Relaxed structures from a DFT study of the coincidence interface of Si-terminated CoSi2(111) with β-Si3N4(0001)

They can include metastable forms and reference structures, such as a clean host or a free molecule. Learned potentials proposed many of the starting structures, and made any amorphous part.

A periodic cell (Co20N64Si88), relaxed in r2SCAN with the first 26 atoms held:
172
Lattice="7.5171 0 0 -3.7586 6.51 0 3.7586 -2.17 38.9562" pbc="T T T"
Si 5.536 0.914 0.739
Si 1.776 1.257 0.739
Si 3.953 4.342 0.739
Si -0.004 4.341 1.099
Co 3.488 0.019 1.499
Co 5.752 3.015 1.499
Co 2.025 3.478 1.499
Co 7.513 0.001 1.673
Si 0.167 2.176 2.348
Si 3.755 2.171 2.252
Si -1.964 5.275 2.348
Si 1.785 5.571 2.348
Si 9.728 -1.459 36.636
Si 5.142 -1.187 36.636
Si 7.67 2.648 36.636
N -0.004 4.341 36.638
N 2.367 0.247 36.682
N 6.115 1.931 36.682
N 2.783 4.335 36.682
N 8.937 -1.884 38.076
N 5.17 -0.29 38.076
N 8.434 2.176 38.076
Si 2.268 1.125 38.193
Si 5.404 1.406 38.193
N 3.755 2.171 38.192
Si 3.593 3.982 38.193
Si 3.704 0.018 3.838
Si 5.645 3.203 3.838
Si 1.916 3.291 3.838
Si 7.513 0.001 3.932
Co 0.047 2.18 4.607
Co 3.755 2.171 4.606
Co -1.9 5.377 4.607
Co 1.842 5.465 4.607
Si 1.891 1.06 5.398
Si 5.649 1.112 5.398
Si -0.004 4.341 5.388
Si 3.725 4.34 5.398
Si 0.001 2.171 6.915
Si 3.755 2.171 6.911
Si -1.885 5.422 6.915
Si 1.874 5.43 6.915
Co 1.876 1.086 7.689
Co 5.634 1.086 7.689
Co -0.004 4.341 7.688
Co 3.755 4.341 7.689
Si 3.751 0.001 8.463
Si 7.513 0.001 8.468
Si 1.878 3.26 8.463
Si 5.636 3.252 8.463
Si 1.86 1.112 9.98
Si 5.62 1.059 9.98
Si -0.004 4.341 9.988
Si 3.785 4.342 9.98
Co 3.704 -0.009 10.77
Co 7.513 0.001 10.772
Co 5.668 3.217 10.77
Co 1.893 3.305 10.77
Si 3.755 2.171 11.445
Si 0.048 2.154 11.54
Si -1.923 5.39 11.54
Si 1.865 5.479 11.54
Si 3.584 -0.005 13.029
Si 5.725 3.11 13.029
Si 1.956 3.407 13.029
Si 7.513 0.001 13.126
Co 3.755 2.171 13.704
Co 0.264 2.152 13.88
Co -2.033 5.203 13.88
Co 1.758 5.667 13.88
Si -0.004 4.341 14.279
Si 1.975 0.915 14.638
Si 5.732 1.258 14.638
Si 3.557 4.34 14.638
Si 0.158 2.53 16.143
N -0.004 4.341 16.144
Si -1.652 5.106 16.143
Si 1.483 5.386 16.143
N 2.341 0.292 16.258
N 6.089 1.886 16.258
N 2.835 4.335 16.258
N 5.143 -0.245 17.655
Si 2.367 1.189 17.699
Si 5.299 1.46 17.699
N 0.969 2.177 17.655
N 3.755 2.171 17.698
Si 3.598 3.864 17.699
N 5.153 4.581 17.655
N 2.35 0.227 19.14
N 6.141 1.926 19.14
Si 0.186 2.64 19.124
N -0.004 4.341 19.114
N 2.774 4.36 19.14
Si -1.572 5.027 19.124
Si 1.375 5.356 19.124
N 5.147 -0.215 20.586
Si 2.382 1.143 20.603
Si 5.332 1.496 20.603
N 0.993 2.159 20.586
N 3.755 2.171 20.61
Si 3.551 3.874 20.603
N 5.125 4.569 20.586
Si 5.121 -1.134 22.053
N 2.354 0.208 22.058
N 6.155 1.939 22.058
Si 0.209 2.64 22.053
N -0.004 4.341 22.054
N 2.756 4.365 22.058
Si 5.934 5.007 22.053
N 5.148 -0.205 23.514
Si 2.389 1.134 23.519
Si 5.336 1.506 23.519
N 1.001 2.152 23.514
N 3.755 2.171 23.521
Si 3.54 3.872 23.519
N 5.115 4.565 23.514
Si 5.12 -1.131 24.976
N 2.358 0.205 24.978
N 6.156 1.944 24.978
Si 0.213 2.64 24.976
N -0.004 4.341 24.976
N 2.751 4.364 24.978
Si 5.932 5.004 24.976
N 5.15 -0.203 26.436
Si 2.39 1.133 26.438
Si 5.337 1.508 26.438
N 1.002 2.149 26.436
N 3.755 2.171 26.439
Si 3.538 3.872 26.438
N 5.113 4.566 26.436
Si 9.69 -1.506 27.897
Si 5.12 -1.131 27.897
N 2.36 0.204 27.899
N 6.155 1.946 27.899
Si 7.73 2.64 27.897
N -0.004 4.341 27.897
N 2.75 4.362 27.899
N 5.152 -0.203 29.357
Si 2.39 1.133 29.359
Si 5.336 1.508 29.359
N 1.001 2.148 29.357
N 3.755 2.171 29.359
Si 3.538 3.872 29.359
N 5.112 4.568 29.357
Si 9.691 -1.504 30.816
Si 5.121 -1.133 30.816
N 2.362 0.206 30.821
N 6.153 1.946 30.821
Si 7.728 2.639 30.816
N -0.004 4.341 30.814
N 2.75 4.36 30.821
N 5.156 -0.207 32.277
Si 2.389 1.136 32.283
Si 5.334 1.505 32.283
N 0.996 2.146 32.277
N 3.755 2.171 32.282
Si 3.542 3.872 32.283
N 5.113 4.573 32.277
Si 9.695 -1.494 33.732
Si 5.128 -1.141 33.732
N 2.363 0.217 33.749
N 6.143 1.943 33.749
Si 7.717 2.638 33.732
N -0.004 4.341 33.725
N 2.759 4.353 33.749
N 8.886 -1.924 35.195
N 5.16 -0.225 35.195
Si 2.377 1.156 35.212
Si 5.323 1.485 35.212
N 3.755 2.171 35.222
N 8.494 2.152 35.195
Si 3.565 3.872 35.212

A slab (Co20N64Si88), relaxed in r2SCAN with the first 26 atoms held:
172
Lattice="7.5171 0 0 -3.7586 6.51 0 0 0 50.5449" pbc="T T F"
N 2.367 0.247 27.131
N 6.115 1.93 27.131
Si 0.153 2.648 27.085
N -0.004 4.341 27.088
N 2.783 4.335 27.131
Si -1.548 5.051 27.085
Si 1.384 5.323 27.085
N 0.917 2.176 28.526
N -2.339 4.626 28.526
N 1.411 6.22 28.526
Si 2.268 1.125 28.643
Si 5.404 1.406 28.643
N 3.755 2.171 28.642
Si 3.593 3.981 28.643
Si 0.194 2.171 30.146
Si -1.981 5.254 30.146
Si 1.776 5.597 30.146
Si 3.755 2.171 30.506
Co 1.993 0.845 30.906
Co 5.784 1.308 30.906
Co 3.488 4.359 30.906
Co -0.004 4.341 31.08
Si 7.513 0.001 31.66
Si 3.926 0.006 31.756
Si 1.795 3.105 31.756
Si 5.544 3.401 31.756
N -0.004 4.341 6.388
N 2.312 0.265 6.611
N 6.127 1.874 6.611
N 2.826 4.373 6.611
Si -0.03 2.67 6.868
Si -1.438 5.199 6.868
Si 1.456 5.153 6.868
Si 2.368 1.163 8.031
Si 5.321 1.474 8.031
Si 3.575 3.875 8.031
N 3.755 2.171 8.073
N 1.013 2.255 8.134
N -2.319 4.503 8.134
N 1.294 6.265 8.134
N 2.312 0.24 9.558
N 6.148 1.887 9.558
Si 0.18 2.627 9.615
N -0.004 4.341 9.573
N 2.804 4.385 9.558
Si -1.579 5.038 9.615
Si 1.388 5.357 9.615
Si 2.383 1.143 11.028
Si 5.331 1.497 11.028
N 3.755 2.171 11.033
Si 3.55 3.872 11.028
N 0.997 2.164 11.055
N -2.389 4.562 11.055
N 1.381 6.296 11.055
N 2.357 0.212 12.497
N 6.15 1.94 12.497
Si 0.204 2.639 12.515
N -0.004 4.341 12.513
N 2.757 4.361 12.497
Si -1.581 5.011 12.515
Si 1.366 5.372 12.515
Si 2.389 1.134 13.961
Si 5.335 1.506 13.961
N 0.999 2.15 13.969
N 3.755 2.171 13.965
Si 3.54 3.871 13.961
N -2.403 4.568 13.969
N 1.392 6.305 13.969
N 2.36 0.206 15.424
N 6.154 1.946 15.424
Si 0.212 2.64 15.429
N -0.004 4.341 15.43
N 2.75 4.361 15.424
Si -1.585 5.005 15.429
Si 1.362 5.378 15.429
Si 2.391 1.132 16.886
Si 5.336 1.508 16.886
N 1.001 2.149 16.887
N 3.755 2.171 16.887
Si 3.538 3.871 16.886
N -2.405 4.566 16.887
N 1.392 6.307 16.887
N 2.361 0.205 18.347
N 6.154 1.946 18.347
Si 0.213 2.64 18.347
N -0.004 4.341 18.348
N 2.749 4.361 18.347
Si -1.585 5.004 18.347
Si 1.361 5.379 18.347
Si 2.39 1.132 19.808
Si 5.336 1.508 19.808
N 1.001 2.148 19.807
N 3.755 2.171 19.808
Si 3.538 3.871 19.808
N -2.405 4.567 19.807
N 1.393 6.307 19.807
N 2.361 0.206 21.27
N 6.153 1.946 21.27
Si 0.211 2.639 21.266
N -0.004 4.341 21.264
N 2.75 4.36 21.27
Si -1.584 5.005 21.266
Si 1.362 5.377 21.266
Si 2.389 1.136 22.732
Si 5.334 1.505 22.732
N 0.996 2.147 22.726
N 3.755 2.171 22.731
Si 3.541 3.871 22.732
N -2.403 4.572 22.726
N 1.396 6.303 22.726
N 2.362 0.217 24.198
N 6.143 1.942 24.198
Si 0.2 2.638 24.182
N -0.004 4.341 24.175
N 2.759 4.353 24.198
Si -1.581 5.015 24.182
Si 1.369 5.369 24.182
N 0.977 2.152 25.645
N -2.39 4.586 25.645
N 1.401 6.285 25.645
Si 2.376 1.155 25.662
Si 5.323 1.485 25.662
N 3.755 2.171 25.672
Si 3.565 3.872 25.662
Si 1.887 1.029 33.241
Si 5.677 1.124 33.241
Si 3.7 4.359 33.241
Si -0.004 4.341 33.338
Co 3.81 0.01 34.018
Co 7.513 0.001 34.018
Co 1.856 3.203 34.018
Co 5.599 3.299 34.018
Si -0.037 2.169 34.799
Si 3.755 2.171 34.791
Si 1.894 5.398 34.799
Si -1.868 5.455 34.799
Si 3.763 0.002 36.327
Si 7.513 0.001 36.325
Si 1.872 3.248 36.327
Si 5.629 3.263 36.327
Co -0.012 2.17 37.09
Co 3.755 2.171 37.09
Co -1.88 5.433 37.09
Co 1.88 5.419 37.09
Si 1.872 1.088 37.868
Si 5.634 1.081 37.868
Si -0.004 4.341 37.87
Si 3.759 4.343 37.868
Si -0.006 2.17 39.39
Si 3.755 2.171 39.396
Si -1.883 5.428 39.39
Si 1.877 5.424 39.39
Co 1.876 1.089 40.165
Co 5.631 1.084 40.165
Co -0.004 4.341 40.165
Co 3.757 4.339 40.165
Si 3.753 0 40.965
Si 7.513 0.001 40.965
Si 1.876 3.258 40.965
Si 5.636 3.254 40.965
Si 1.875 1.086 42.467
Si 5.634 1.085 42.467
Si -0.004 4.341 42.467
Si 3.755 4.341 42.467
Co 3.754 0 43.248
Co 7.513 0.001 43.248
Co 1.876 3.256 43.248
Co 5.635 3.255 43.248
Si -0.003 2.17 43.911
Si 3.755 2.171 43.907
Si -1.884 5.425 43.911
Si 1.875 5.426 43.911
